Relaxed structures from a DFT study of a Ga dangling bond (backed by three N) near the interface of Si3N4 on the polar faces of GaN

They can include metastable forms and reference structures, such as a clean host or a free molecule. Learned potentials proposed many of the starting structures, and made any amorphous part.

A reaction's end (Ga75H22N146Si50, net moment 1 μB), relaxed in r2SCAN:
293
Lattice="11.4786 0 0 -0.4415 11.4701 0 -0.2932 -0.2245 23.9293" pbc="T T T"
H 7.247 10.31 0.025
N 10.16 1.23 0.449
N 0.032 6.629 0.544
N 9.182 4.403 0.688
N 1.686 0.434 0.842
N 6.993 1.967 0.797
N 3.839 2.714 0.84
N 0.762 3.566 0.839
N 6.131 4.981 0.762
N 2.168 8.859 0.83
N 10.54 9.637 0.783
N 4.303 11.092 0.785
N 3.058 5.778 0.862
N 8.304 7.357 0.927
N 5.266 8.081 0.892
N 7.419 10.407 1.014
Ga 8.738 2.499 1.254
Ga 10.135 7.842 1.347
Ga 9.234 10.974 1.321
Ga 0.404 1.68 1.362
Ga 5.692 3.173 1.408
Ga 10.95 4.875 1.419
Ga 4.753 6.264 1.411
Ga 1.785 7.032 1.362
Ga 0.842 10.185 1.387
Ga 6.529 0.276 1.45
Ga 3.373 0.903 1.457
Ga 2.584 4.088 1.463
Ga 7.845 5.562 1.458
Ga 3.918 9.34 1.493
Ga 6.999 8.617 1.558
N 0.358 1.746 3.339
N 8.798 2.508 3.271
N 10.969 4.837 3.339
N 1.696 7.096 3.348
N 10.108 7.853 3.309
N 9.223 10.943 3.299
N 6.535 0.202 3.403
N 3.476 0.952 3.406
N 5.657 3.265 3.368
N 2.573 4.008 3.406
N 7.877 5.554 3.378
N 4.818 6.322 3.381
N 3.912 9.369 3.412
N 0.817 10.128 3.361
N 7.005 8.618 3.462
Ga 1.684 0.456 3.989
Ga 10.094 1.242 3.993
Ga 7.015 2.001 3.962
Ga 3.904 2.739 4.027
Ga 0.806 3.515 3.997
Ga 9.212 4.272 3.981
Ga 6.104 5.035 4.019
Ga 3.028 5.814 3.979
Ga -0.049 6.609 4.012
Ga 8.354 7.34 4.014
Ga 2.124 8.867 4.021
Ga 10.534 9.652 3.977
Ga 7.459 10.433 4.008
Ga 5.232 8.088 4.057
Ga 4.346 11.162 4.057
N 7.013 1.995 5.933
N 9.217 4.281 5.932
N 3.027 5.817 5.943
N 10.533 9.657 5.937
N 1.692 0.466 5.961
N 10.098 1.232 5.957
N 3.908 2.75 5.976
N 0.814 3.52 5.953
N 6.119 5.04 5.961
N -0.061 6.593 5.957
N 8.347 7.352 5.955
N 5.231 8.105 5.991
N 2.134 8.885 5.969
N 7.46 10.423 5.96
N 4.347 11.168 6.001
Ga 6.564 0.217 6.6
Ga 3.45 0.974 6.622
Ga 0.385 1.74 6.624
Ga 8.769 2.5 6.59
Ga 5.679 3.252 6.593
Ga 2.585 4.035 6.592
Ga 10.981 4.8 6.583
Ga 7.888 5.561 6.563
Ga 4.789 6.309 6.599
Ga 1.717 7.095 6.592
Ga 10.106 7.886 6.597
Ga 7.009 8.633 6.576
Ga 3.899 9.379 6.613
Ga 0.814 10.161 6.622
Ga 9.221 10.922 6.613
N 8.769 2.505 8.545
N 5.676 3.247 8.544
N 2.592 4.035 8.548
N 10.992 4.808 8.532
N 7.886 5.575 8.5
N 4.797 6.302 8.546
N 1.723 7.102 8.534
N 10.112 7.914 8.544
N 7.004 8.638 8.52
N 6.554 0.205 8.562
N 3.451 0.979 8.579
N 0.398 1.744 8.6
N 3.898 9.368 8.552
N 0.824 10.163 8.594
N 9.223 10.924 8.575
Ga 9.211 4.311 9.13
Ga -0.049 6.615 9.135
Ga 8.34 7.364 9.121
Ga 5.241 8.095 9.142
Ga 10.1 1.24 9.209
Ga 7.001 1.988 9.193
Ga 3.905 2.764 9.215
Ga 0.843 3.543 9.215
Ga 6.135 5.028 9.157
Ga 3.022 5.816 9.197
Ga 2.14 8.872 9.226
Ga 7.451 10.408 9.188
Ga 4.324 11.152 9.177
Ga 1.714 0.457 9.289
Ga 10.552 9.685 9.278
N 8.35 7.386 11.036
N 9.204 4.349 11.055
N 6.15 4.996 11.107
N 3.019 5.824 11.142
N -0.054 6.656 11.055
N 5.255 8.062 11.079
N 4.284 11.105 11.113
N 10.09 1.26 11.162
N 7.002 1.968 11.161
N 3.905 2.772 11.171
N 0.85 3.595 11.197
N 2.154 8.846 11.184
N 7.439 10.404 11.157
N 1.73 0.447 11.282
N 10.561 9.743 11.296
Ga 10.963 4.894 11.649
Ga 6.485 0.162 11.72
Ga 8.783 2.573 11.707
Ga 7.878 5.633 11.719
Ga 4.808 6.265 11.706
Ga 10.096 7.909 11.73
Ga 7.006 8.597 11.708
Ga 5.679 3.231 11.778
Ga 1.681 7.063 11.818
Ga 3.939 9.293 11.758
Ga 3.506 0.982 11.86
Ga 0.393 1.801 11.855
Ga 2.617 4.077 11.918
Ga 9.141 11.005 11.859
Ga 0.933 10.115 12.013
H 0.1 0.471 13.391
H -0.547 11.195 13.443
N 6.081 -0.025 13.543
H 3.828 1.154 13.457
N 8.943 2.945 13.561
N 10.794 5.202 13.584
N 8.088 5.779 13.636
N 5.016 6.101 13.602
N 10.003 7.826 13.63
N 6.987 8.281 13.597
N 1.407 7.119 13.741
N 4.064 8.674 13.749
N 2.951 4.274 13.794
N 5.573 3.138 13.856
N 8.987 -0.014 13.952
H -0.012 4.534 13.994
N 1.577 9.801 13.98
H 6.544 3.372 14.097
Si 9.152 4.571 14.084
H 4.265 9.612 14.133
Si 8.406 7.423 14.153
Si 5.5 7.606 14.198
Si -0.215 6.837 14.267
H 0.447 2.642 14.422
Si 4.557 4.646 14.351
Si 2.391 8.324 14.489
H 9.266 10.945 14.505
Si 5.544 1.312 14.553
Si 6.927 11.17 14.626
Si 8.802 1.706 14.722
N 0.544 3.375 15.131
N 7.214 1.371 15.274
Si 2.169 3.888 15.255
Si 0.886 10.571 15.274
N 1.491 0.788 15.503
N 9.206 4.319 15.749
N 10.66 10.605 15.721
N 3.355 2.714 15.838
N 4.629 0.428 15.904
N 10.081 1.814 15.911
N 5.697 7.632 15.911
N 8.472 7.86 15.861
N 6.571 10.161 15.931
N -0.388 6.783 16.018
N 4.701 4.812 16.084
Si 10.61 3.437 16.166
N 2.805 8.023 16.178
Si -0.128 0.774 16.301
Si 2.997 1.155 16.278
H 9.056 5.106 16.367
N 1.944 5.234 16.389
Si 7.036 8.579 16.446
Si 9.806 7.579 16.905
Si 4.377 7.906 16.906
N 1.298 10.023 16.919
Si 5.257 10.848 16.923
Si 4.526 3.317 16.975
H 6.404 2.034 17.054
Si 3.44 5.374 17.198
Si 0.496 5.735 17.151
Si -0.353 10.179 17.334
N 4.249 9.553 17.544
N 11.073 4.186 17.608
Si 2.515 9.147 17.615
N 5.681 2.336 17.715
H 6.809 6.033 17.838
N 2.578 1.337 17.927
N -0.146 0.302 18.026
N 10.312 8.894 17.965
N 9.396 6.42 18.089
N 4.06 6.675 18.103
N 6.85 0.103 18.176
N 3.486 3.981 18.192
N 7.088 8.752 18.159
H 2.036 0.596 18.346
N 0.606 6.725 18.591
H 8.73 2.12 18.673
Si 7.925 5.975 18.795
Si 2.663 2.714 18.936
Si 7.368 10.345 18.887
Si 10.058 3.867 19.049
N 9.636 2.187 19.129
Si 5.908 1.258 19.15
N 8.351 4.408 19.333
N 2.104 8.83 19.347
Si 10.356 0.668 19.436
Si 10.565 6.494 19.374
N 8.974 10.654 19.517
Si 6.5 8.108 19.723
Si 10.106 9.277 19.664
Si 4.275 6.257 19.826
Si 1.604 7.247 19.947
N 4.972 -0.082 19.955
N 1.291 3.009 19.968
N 3.806 2.285 20.122
N 10.924 4.957 20.075
N 5.426 4.884 20.165
N 7.496 6.843 20.25
N 2.564 5.839 20.276
N 9.898 7.748 20.328
N 4.892 7.905 20.275
N 6.635 9.738 20.323
N 6.396 2.457 20.367
Si 7.113 4.02 20.436
N 2.138 0.302 20.514
Si 1.12 4.636 20.614
N -0.031 9.871 20.616
Si 1.716 10.046 20.595
Si 3.772 0.726 20.799
Si 4.892 3.352 20.755
Si 4.778 9.721 20.809
N 10.985 0.92 21.147
Si 1.127 1.583 21.06
H -0.388 10.689 21.128
Si 8.69 7.353 21.476
H 0.168 8.218 21.527
N 0.705 7.352 21.566
N 3.136 9.862 21.686
Si 7.258 10.079 21.922
N 8.362 0.271 22.156
N 7.362 4.287 22.174
N 0.77 4.817 22.323
N 8.202 8.73 22.324
N 4.516 3.626 22.413
N 9.545 6.011 22.368
N 5.528 10.134 22.411
H 7.561 0.808 22.511
N 4.076 0.929 22.475
Si 9.801 1.248 22.508
N 1.673 2.29 22.541
N 10.118 3.022 22.525
H 5.495 6.111 22.559
Si -0.164 6.226 22.652
Si 8.967 4.384 22.84
Si 5.786 4.714 22.941
Si 3.427 2.397 23.048
Si 0.378 3.342 23.046
Si 4.05 10.819 22.964
H 1.934 8.635 23.738
H 10.176 9.399 23.691
H 7.956 7.291 23.846
H 5.011 7.914 23.802

A reaction's end (Ga75H22N146Si50, net moment 1 μB), relaxed in r2SCAN:
293
Lattice="11.4786 0 0 -0.4415 11.4701 0 -0.2932 -0.2245 23.9293" pbc="T T T"
H 7.186 10.322 0.016
N 10.149 1.232 0.445
N 0.023 6.626 0.544
N 9.174 4.402 0.687
N 1.673 0.435 0.827
N 6.98 1.97 0.782
N 3.829 2.716 0.841
N 0.752 3.564 0.836
N 6.123 4.985 0.762
N 3.047 5.78 0.845
N 2.154 8.86 0.815
N 10.524 9.636 0.764
N 4.295 11.095 0.789
N 8.289 7.356 0.915
N 5.249 8.081 0.876
N 7.398 10.409 1
Ga 8.721 2.503 1.246
Ga 10.119 7.841 1.333
Ga 9.214 10.971 1.298
Ga 6.517 0.284 1.447
Ga 3.357 0.904 1.448
Ga 0.391 1.679 1.354
Ga 5.681 3.176 1.402
Ga 10.94 4.874 1.414
Ga 4.739 6.265 1.402
Ga 1.775 7.033 1.353
Ga 0.826 10.184 1.366
Ga 2.573 4.093 1.453
Ga 7.835 5.563 1.453
Ga 6.981 8.618 1.54
Ga 3.903 9.338 1.48
N 0.335 1.752 3.323
N 8.772 2.518 3.256
N 10.947 4.841 3.327
N 1.676 7.097 3.333
N 10.084 7.853 3.292
N 0.794 10.13 3.339
N 9.196 10.946 3.274
N 6.513 0.211 3.391
N 3.454 0.959 3.393
N 5.636 3.271 3.358
N 2.552 4.015 3.391
N 7.855 5.558 3.369
N 4.796 6.326 3.37
N 6.979 8.62 3.442
N 3.891 9.37 3.395
Ga 10.507 9.655 3.948
Ga 1.66 0.459 3.965
Ga 10.065 1.248 3.962
Ga 6.991 2.009 3.952
Ga 3.882 2.748 4.01
Ga 0.785 3.524 3.978
Ga 9.191 4.279 3.971
Ga 6.081 5.041 4.01
Ga 3.007 5.817 3.971
Ga -0.07 6.611 3.994
Ga 8.327 7.344 3.997
Ga 5.209 8.091 4.044
Ga 2.102 8.87 3.999
Ga 7.43 10.435 3.984
Ga 4.324 11.165 4.035
N 1.659 0.477 5.932
N 10.055 1.246 5.916
N 6.978 2.005 5.919
N 0.786 3.539 5.927
N 9.189 4.293 5.92
N 2.999 5.822 5.933
N -0.089 6.597 5.936
N 8.309 7.356 5.934
N 2.107 8.887 5.944
N 10.492 9.661 5.904
N 7.416 10.426 5.931
N 3.878 2.767 5.955
N 6.088 5.048 5.951
N 5.2 8.107 5.976
N 4.319 11.171 5.972
Ga 6.53 0.225 6.58
Ga 3.428 0.986 6.578
Ga 0.34 1.761 6.569
Ga 8.732 2.513 6.57
Ga 5.645 3.261 6.583
Ga 2.552 4.043 6.585
Ga 10.953 4.809 6.574
Ga 7.855 5.568 6.553
Ga 4.758 6.315 6.593
Ga 1.686 7.099 6.573
Ga 10.07 7.882 6.56
Ga 6.976 8.639 6.561
Ga 3.87 9.386 6.589
Ga 0.778 10.163 6.572
Ga 9.175 10.936 6.561
N 6.51 0.219 8.541
N 3.432 0.996 8.521
N 0.333 1.78 8.524
N 8.721 2.526 8.521
N 5.636 3.259 8.533
N 2.55 4.046 8.544
N 10.96 4.821 8.526
N 7.846 5.582 8.49
N 4.759 6.308 8.542
N 1.689 7.107 8.514
N 10.066 7.899 8.499
N 6.965 8.644 8.506
N 3.867 9.378 8.528
N 0.772 10.167 8.534
N 9.153 10.95 8.508
Ga 1.664 0.501 9.142
Ga 9.177 4.325 9.119
Ga -0.081 6.628 9.123
Ga 8.299 7.368 9.108
Ga 5.203 8.102 9.134
Ga 10.052 1.255 9.155
Ga 6.961 1.999 9.176
Ga 3.866 2.772 9.2
Ga 0.802 3.546 9.215
Ga 6.099 5.035 9.154
Ga 2.983 5.826 9.201
Ga 2.103 8.885 9.177
Ga 10.467 9.688 9.159
Ga 7.399 10.42 9.165
Ga 4.282 11.165 9.155
N 9.179 4.365 11.047
N -0.077 6.674 11.048
N 8.307 7.384 11.026
N 1.656 0.543 11.06
N 10.031 1.272 11.099
N 6.967 1.979 11.149
N 6.116 4.997 11.108
N 5.214 8.066 11.077
N 2.095 8.889 11.138
N 10.398 9.739 11.128
N 7.365 10.417 11.138
N 4.234 11.117 11.095
N 3.864 2.778 11.158
N 0.804 3.578 11.211
N 2.976 5.843 11.154
Ga 10.944 4.906 11.641
Ga 6.423 0.18 11.713
Ga 8.75 2.587 11.686
Ga 7.847 5.635 11.719
Ga 4.776 6.267 11.714
Ga 10.059 7.922 11.699
Ga 6.972 8.604 11.699
Ga 3.886 9.301 11.725
Ga 0.718 10.241 11.703
Ga 3.398 0.972 11.81
Ga 0.326 1.758 11.794
Ga 5.633 3.224 11.761
Ga 1.651 7.121 11.818
Ga 9.074 11.025 11.793
Ga 2.582 4.081 11.92
H 0.271 1.549 13.335
H 3.501 1.034 13.382
N 8.967 2.948 13.544
H 1.66 10.029 13.463
N 6.097 0.021 13.56
N 10.816 5.22 13.587
N 8.109 5.784 13.635
N 5.051 6.068 13.607
N 10.02 7.845 13.61
N 7.008 8.281 13.595
N 2.954 4.281 13.806
N 1.422 7.18 13.763
N 4.107 8.593 13.774
N 9.037 -0.019 13.912
N 5.576 3.107 13.881
H 0.013 4.553 13.991
H 6.554 3.369 14.065
Si 9.174 4.574 14.079
Si 8.432 7.43 14.146
Si 5.544 7.57 14.209
H 4.282 9.537 14.151
Si -0.202 6.863 14.272
H 0.467 2.65 14.446
Si 4.564 4.63 14.367
N 1.942 9.791 14.43
H 9.339 10.933 14.42
Si 5.661 1.34 14.629
Si 2.514 8.195 14.627
Si 6.972 11.157 14.609
Si 8.872 1.7 14.699
N 0.567 3.388 15.148
N 7.303 1.36 15.293
Si 2.186 3.896 15.276
Si 0.975 10.575 15.483
N 1.54 0.788 15.579
N 9.228 4.314 15.744
N 10.733 10.588 15.766
N 4.696 0.471 15.935
N 10.123 1.811 15.905
N 3.387 2.736 15.856
N 5.736 7.621 15.928
N 8.503 7.868 15.859
N 6.606 10.163 15.929
N -0.366 6.796 16.029
N 4.717 4.831 16.099
Si 10.635 3.441 16.172
Si -0.097 0.774 16.323
Si 3.057 1.18 16.307
N 2.855 7.92 16.303
H 9.068 5.098 16.363
N 1.962 5.231 16.42
Si 7.069 8.581 16.451
Si 9.824 7.582 16.917
Si 5.295 10.85 16.934
Si 4.555 3.341 16.999
Si 4.45 7.883 16.973
H 6.455 2.072 17.097
N 1.324 10.014 17.098
Si 3.461 5.392 17.225
Si 0.511 5.739 17.169
Si -0.349 10.185 17.413
N 11.081 4.188 17.62
N 4.286 9.549 17.553
N 5.718 2.366 17.743
Si 2.563 9.108 17.7
H 6.831 6.027 17.838
N 2.637 1.34 17.955
N 10.297 8.893 17.996
N -0.149 0.32 18.054
N 9.415 6.418 18.098
N 6.871 0.107 18.189
N 3.509 3.991 18.215
N 4.141 6.649 18.16
N 7.101 8.754 18.167
H 2.121 0.58 18.37
N 0.626 6.729 18.613
H 8.723 2.128 18.71
Si 7.941 5.973 18.8
Si 7.383 10.345 18.903
Si 2.688 2.72 18.954
N 9.636 2.191 19.15
Si 10.067 3.867 19.06
Si 5.925 1.257 19.168
N 8.362 4.409 19.344
Si 10.581 6.492 19.387
N 2.163 8.793 19.416
Si 10.356 0.675 19.459
N 8.984 10.653 19.543
Si 6.513 8.107 19.739
Si 10.108 9.269 19.696
Si 4.305 6.241 19.872
N 4.985 -0.087 19.967
N 1.304 3 19.973
Si 1.625 7.226 19.989
N 3.823 2.284 20.141
N 10.938 4.954 20.084
N 5.45 4.871 20.198
N 2.584 5.82 20.303
N 7.51 6.84 20.254
N 4.914 7.901 20.316
N 6.645 9.737 20.334
N 6.417 2.447 20.39
Si 7.125 4.019 20.448
N 9.914 7.738 20.351
N 2.153 0.29 20.526
Si 1.132 4.623 20.627
N -0.015 9.864 20.627
Si 1.736 10.033 20.625
Si 3.784 0.723 20.809
Si 4.913 3.339 20.78
Si 4.792 9.714 20.832
Si 1.139 1.573 21.065
H -0.366 10.693 21.125
N 10.996 0.915 21.16
Si 8.698 7.344 21.487
H 0.184 8.211 21.546
N 0.718 7.343 21.591
N 3.152 9.861 21.715
Si 7.272 10.08 21.93
N 8.368 0.271 22.153
N 7.366 4.289 22.184
N 0.773 4.81 22.331
N 8.213 8.727 22.326
N 4.519 3.627 22.428
N 9.547 6.003 22.372
N 5.543 10.142 22.425
H 7.566 0.808 22.504
N 4.086 0.933 22.483
Si 9.803 1.248 22.514
N 1.677 2.287 22.544
N 10.118 3.02 22.523
H 5.499 6.116 22.562
Si -0.164 6.217 22.661
Si 8.968 4.38 22.845
Si 5.787 4.719 22.945
Si 0.377 3.335 23.047
Si 4.061 10.825 22.975
Si 3.427 2.398 23.052
H 1.924 8.63 23.723
H 10.155 9.392 23.673
H 7.939 7.287 23.834
H 4.99 7.909 23.785

A reaction's end (Ga75H22N146Si50, net moment 1 μB), relaxed in r2SCAN:
293
Lattice="11.4786 0 0 -0.4415 11.4701 0 -0.2932 -0.2245 23.9293" pbc="T T T"
H 7.248 10.31 0.025
N 10.16 1.23 0.449
N 0.033 6.629 0.544
N 9.182 4.403 0.688
N 1.687 0.434 0.842
N 6.994 1.967 0.797
N 3.839 2.714 0.84
N 0.762 3.566 0.839
N 6.132 4.981 0.762
N 2.168 8.859 0.83
N 10.54 9.637 0.783
N 4.303 11.092 0.785
N 3.058 5.778 0.862
N 8.305 7.357 0.927
N 5.266 8.081 0.892
N 7.419 10.407 1.014
Ga 8.738 2.499 1.254
Ga 10.136 7.842 1.347
Ga 9.234 10.974 1.321
Ga 0.404 1.68 1.362
Ga 5.693 3.173 1.408
Ga 10.95 4.875 1.419
Ga 4.754 6.264 1.411
Ga 1.785 7.032 1.362
Ga 0.843 10.185 1.387
Ga 6.53 0.276 1.45
Ga 3.373 0.903 1.457
Ga 2.584 4.088 1.463
Ga 7.846 5.562 1.458
Ga 3.918 9.34 1.493
Ga 7 8.617 1.558
N 0.359 1.746 3.339
N 8.799 2.508 3.271
N 10.969 4.837 3.339
N 1.696 7.096 3.348
N 10.108 7.853 3.309
N 9.223 10.943 3.3
N 6.536 0.202 3.403
N 3.476 0.952 3.406
N 5.658 3.265 3.368
N 2.573 4.008 3.406
N 7.877 5.554 3.378
N 4.818 6.322 3.381
N 3.912 9.369 3.412
N 0.818 10.129 3.361
N 7.005 8.618 3.462
Ga 1.684 0.456 3.989
Ga 10.095 1.242 3.993
Ga 7.016 2.001 3.962
Ga 3.905 2.739 4.026
Ga 0.806 3.515 3.997
Ga 9.212 4.272 3.981
Ga 6.104 5.035 4.019
Ga 3.028 5.814 3.979
Ga -0.048 6.609 4.012
Ga 8.354 7.34 4.014
Ga 2.124 8.867 4.021
Ga 10.534 9.652 3.977
Ga 7.459 10.433 4.008
Ga 5.232 8.089 4.057
Ga 4.347 11.163 4.057
N 7.014 1.995 5.933
N 9.217 4.281 5.932
N 3.027 5.817 5.943
N 10.533 9.657 5.937
N 1.692 0.466 5.962
N 10.098 1.233 5.957
N 3.909 2.75 5.976
N 0.814 3.52 5.953
N 6.119 5.041 5.961
N -0.061 6.593 5.957
N 8.347 7.352 5.955
N 5.231 8.105 5.991
N 2.134 8.885 5.969
N 7.46 10.423 5.96
N 4.347 11.168 6.001
Ga 6.565 0.217 6.601
Ga 3.451 0.974 6.622
Ga 0.385 1.741 6.624
Ga 8.769 2.5 6.59
Ga 5.679 3.252 6.593
Ga 2.585 4.035 6.592
Ga 10.981 4.8 6.583
Ga 7.888 5.561 6.563
Ga 4.789 6.309 6.599
Ga 1.717 7.095 6.592
Ga 10.107 7.886 6.597
Ga 7.009 8.633 6.576
Ga 3.899 9.379 6.613
Ga 0.814 10.161 6.622
Ga 9.221 10.922 6.613
N 8.769 2.505 8.546
N 5.676 3.247 8.544
N 2.593 4.035 8.548
N 10.992 4.808 8.532
N 7.886 5.575 8.5
N 4.797 6.302 8.545
N 1.723 7.102 8.534
N 10.113 7.914 8.544
N 7.004 8.638 8.52
N 6.554 0.205 8.562
N 3.451 0.979 8.578
N 0.398 1.744 8.6
N 3.898 9.368 8.552
N 0.824 10.163 8.594
N 9.223 10.925 8.575
Ga 9.211 4.311 9.13
Ga -0.049 6.615 9.135
Ga 8.34 7.364 9.121
Ga 5.242 8.095 9.142
Ga 10.101 1.24 9.209
Ga 7.001 1.988 9.193
Ga 3.905 2.764 9.214
Ga 0.843 3.543 9.215
Ga 6.135 5.029 9.157
Ga 3.022 5.816 9.197
Ga 2.14 8.872 9.226
Ga 7.451 10.408 9.188
Ga 4.324 11.152 9.177
Ga 1.714 0.457 9.289
Ga 10.552 9.685 9.278
N 8.35 7.386 11.036
N 9.205 4.349 11.055
N 6.15 4.997 11.107
N 3.019 5.824 11.142
N -0.054 6.656 11.055
N 5.254 8.062 11.079
N 4.284 11.106 11.113
N 10.091 1.259 11.163
N 7.002 1.968 11.161
N 3.905 2.773 11.171
N 0.85 3.595 11.197
N 2.154 8.846 11.184
N 7.439 10.404 11.157
N 1.731 0.448 11.283
N 10.561 9.744 11.297
Ga 10.963 4.894 11.648
Ga 6.485 0.162 11.719
Ga 8.783 2.573 11.706
Ga 7.878 5.633 11.718
Ga 4.809 6.265 11.705
Ga 10.096 7.909 11.73
Ga 7.006 8.597 11.708
Ga 5.679 3.231 11.778
Ga 1.682 7.063 11.817
Ga 3.94 9.294 11.758
Ga 3.506 0.983 11.86
Ga 0.393 1.8 11.856
Ga 2.617 4.076 11.918
Ga 9.141 11.005 11.86
Ga 0.933 10.115 12.013
H 0.101 0.468 13.391
H -0.547 11.192 13.444
N 6.081 -0.027 13.543
H 3.833 1.152 13.456
N 8.942 2.945 13.561
N 10.794 5.202 13.584
N 8.087 5.779 13.635
N 5.016 6.1 13.601
N 10.002 7.826 13.63
N 6.987 8.281 13.596
N 1.407 7.12 13.741
N 4.064 8.675 13.749
N 2.951 4.273 13.794
N 5.573 3.138 13.856
N 8.987 -0.014 13.951
H -0.013 4.534 13.995
N 1.577 9.802 13.98
H 6.543 3.373 14.098
Si 9.151 4.571 14.084
H 4.265 9.612 14.133
Si 8.406 7.422 14.152
Si 5.5 7.606 14.198
Si -0.215 6.837 14.266
H 0.446 2.642 14.422
Si 4.556 4.645 14.351
Si 2.39 8.325 14.489
H 9.266 10.945 14.505
Si 5.543 1.311 14.552
Si 6.927 11.169 14.626
Si 8.802 1.706 14.722
N 0.543 3.374 15.131
N 7.213 1.371 15.273
Si 2.169 3.887 15.255
Si 0.885 10.571 15.274
N 1.491 0.788 15.503
N 9.205 4.319 15.749
N 10.659 10.605 15.721
N 3.355 2.714 15.838
N 4.629 0.428 15.903
N 10.081 1.814 15.911
N 5.696 7.632 15.91
N 8.472 7.86 15.861
N 6.571 10.161 15.931
N -0.388 6.783 16.017
N 4.7 4.812 16.084
Si 10.61 3.437 16.165
N 2.804 8.023 16.178
Si -0.128 0.774 16.301
Si 2.997 1.154 16.278
H 9.056 5.106 16.367
N 1.944 5.233 16.389
Si 7.036 8.579 16.446
Si 9.806 7.578 16.905
Si 4.376 7.906 16.906
N 1.298 10.023 16.918
Si 5.256 10.848 16.923
Si 4.526 3.318 16.974
H 6.403 2.033 17.054
Si 3.44 5.374 17.198
Si 0.496 5.735 17.151
Si -0.354 10.179 17.334
N 4.249 9.553 17.544
N 11.073 4.186 17.608
Si 2.515 9.147 17.615
N 5.681 2.336 17.715
H 6.809 6.033 17.838
N 2.578 1.336 17.927
N -0.147 0.302 18.026
N 10.311 8.894 17.965
N 9.396 6.42 18.089
N 4.06 6.675 18.102
N 6.849 0.103 18.176
N 3.486 3.981 18.192
N 7.087 8.752 18.158
H 2.039 0.594 18.347
N 0.606 6.725 18.591
H 8.73 2.12 18.674
Si 7.925 5.975 18.795
Si 2.662 2.713 18.936
Si 7.368 10.345 18.887
Si 10.058 3.867 19.049
N 9.637 2.187 19.129
Si 5.908 1.258 19.15
N 8.351 4.408 19.333
N 2.104 8.831 19.347
Si 10.356 0.668 19.436
Si 10.565 6.494 19.374
N 8.974 10.654 19.517
Si 6.5 8.108 19.723
Si 10.105 9.277 19.663
Si 4.274 6.257 19.826
Si 1.604 7.247 19.947
N 4.971 -0.082 19.955
N 1.29 3.009 19.968
N 3.806 2.285 20.121
N 10.924 4.957 20.074
N 5.426 4.884 20.165
N 7.496 6.843 20.25
N 2.564 5.839 20.276
N 9.898 7.748 20.328
N 4.891 7.905 20.275
N 6.635 9.738 20.323
N 6.396 2.457 20.367
Si 7.113 4.021 20.436
N 2.138 0.302 20.515
Si 1.12 4.635 20.614
N -0.032 9.872 20.616
Si 1.715 10.046 20.595
Si 3.771 0.726 20.799
Si 4.892 3.352 20.754
Si 4.778 9.721 20.809
N 10.985 0.92 21.147
Si 1.127 1.582 21.06
H -0.389 10.688 21.129
Si 8.69 7.353 21.476
H 0.167 8.218 21.526
N 0.705 7.352 21.566
N 3.136 9.862 21.686
Si 7.258 10.079 21.922
N 8.362 0.271 22.156
N 7.362 4.288 22.174
N 0.77 4.817 22.323
N 8.202 8.73 22.324
N 4.516 3.626 22.413
N 9.545 6.012 22.368
N 5.528 10.134 22.411
H 7.561 0.809 22.511
N 4.076 0.929 22.475
Si 9.801 1.248 22.508
N 1.673 2.29 22.541
N 10.118 3.022 22.525
H 5.495 6.111 22.559
Si -0.164 6.226 22.652
Si 8.967 4.384 22.84
Si 5.786 4.714 22.941
Si 3.427 2.397 23.048
Si 0.378 3.342 23.046
Si 4.05 10.819 22.964
H 1.935 8.635 23.738
H 10.177 9.399 23.691
H 7.957 7.291 23.846
H 5.012 7.915 23.802
